Relaxed structures from a DFT study of gaseous YO(OH); name: hydroxooxoyttrium

They can include metastable forms and fragments. An ion may have rearranged or come apart. Learned potentials proposed many of the starting structures.

The neutral form of YO(OH) (1 H, 2 O and 1 Y atoms, singlet), relaxed in ωB97X-D3(BJ):
4
pbc="F F F"
Y 0.528 0.022 -1.011
O -0.955 -0.635 -1.833
O 0.485 0.338 1.03
H -0.057 0.275 1.814

The cation of YO(OH) (1 H, 2 O and 1 Y atoms, charge +1, doublet), relaxed in ωB97X-D3(BJ):
4
pbc="F F F"
Y 0.483 0.125 -1.038
O -1.316 -0.531 -1.679
O 0.475 0.203 0.883
H 0.358 0.203 1.835

The anion of YO(OH) (1 H, 2 O and 1 Y atoms, charge -1, doublet), relaxed in ωB97X-D3(BJ):
4
pbc="F F F"
Y 0.524 0.026 -1.07
O -1.078 -0.68 -1.697
O 0.589 0.388 1.026
H -0.035 0.266 1.74
